Relaxed point defects in Hf3C2O (C2/m)

Each is one defect in a periodic cell, named by the atoms that it adds and removes. Nearby atoms may have rearranged, and its site needn't be the most stable one. Unless it was free, the lattice is the bulk crystal's, which may come from another functional.

One interstitial S atom (C24Hf36O12S), relaxed in r2SCAN with the lattice free:
73
Lattice="0 9.8453 0 -1.4809 -4.9226 -8.399 -10.9594 0 -0.0265" pbc="T T T"
C -6.915 -0.042 -8.407
C -1.752 1.564 -8.359
C -6.915 3.169 -8.407
Hf -11.109 -0.061 -7.76
Hf -11.109 3.188 -7.76
Hf -5.595 -1.716 -7.666
Hf -5.563 1.564 -7.669
Hf -5.595 4.843 -7.666
Hf -11.175 -3.359 -7.626
O -3.996 -3.359 -7.11
O -9.482 -1.655 -7.073
O -4 -0.128 -7.09
O -4 3.256 -7.09
O -9.482 4.783 -7.073
O -9.259 1.564 -6.773
Hf -7.892 -3.359 -6.264
Hf -2.408 1.564 -6.253
Hf -2.451 -1.708 -6.246
Hf -7.897 -0.066 -6.245
Hf -7.897 3.194 -6.245
Hf -2.451 4.836 -6.246
C -0.999 -0.08 -5.66
C -6.442 1.564 -5.658
C -0.999 3.207 -5.66
C -6.472 -1.724 -5.639
C -6.472 4.852 -5.639
C -1.045 6.486 -5.601
Hf -10.475 -1.719 -4.897
Hf -4.976 -0.082 -4.854
Hf -10.456 1.564 -4.901
Hf -4.976 3.209 -4.854
Hf -10.475 4.847 -4.897
Hf -4.996 6.486 -4.842
C -8.964 -0.083 -4.252
C -8.964 3.211 -4.252
C -3.492 -1.719 -4.224
C -3.483 1.564 -4.22
C -3.492 4.847 -4.224
C -8.977 6.486 -4.215
Hf -7.47 -1.708 -3.565
Hf -1.99 -0.08 -3.591
Hf -7.405 1.564 -3.631
Hf -1.99 3.207 -3.591
Hf -7.47 4.835 -3.565
Hf -2.007 6.486 -3.58
C -5.926 -0.08 -2.806
C -0.511 1.564 -2.805
C -5.926 3.207 -2.806
C -0.534 4.866 -2.816
C -5.959 6.486 -2.78
C -0.534 8.106 -2.816
Hf -10.081 -0.14 -2.249
Hf -4.513 1.564 -2.17
Hf -10.081 3.267 -2.249
Hf -4.524 4.847 -2.192
Hf -10.069 6.486 -2.171
Hf -4.524 8.126 -2.192
O -8.396 4.467 -1.554
O -8.396 8.506 -1.554
S -8.46 1.564 -1.363
O -2.986 -0.078 -1.333
O -2.986 3.205 -1.333
O -3.02 6.486 -1.343
Hf -6.753 -0.141 -0.753
Hf -1.37 1.564 -0.761
Hf -6.753 3.268 -0.753
Hf -1.395 4.831 -0.757
Hf -1.395 8.142 -0.757
Hf -6.818 6.486 -0.746
O -8.865 6.486 -0.455
C -5.438 1.564 -0.013
C -0.047 3.212 -0.003
C -0.047 9.761 -0.003
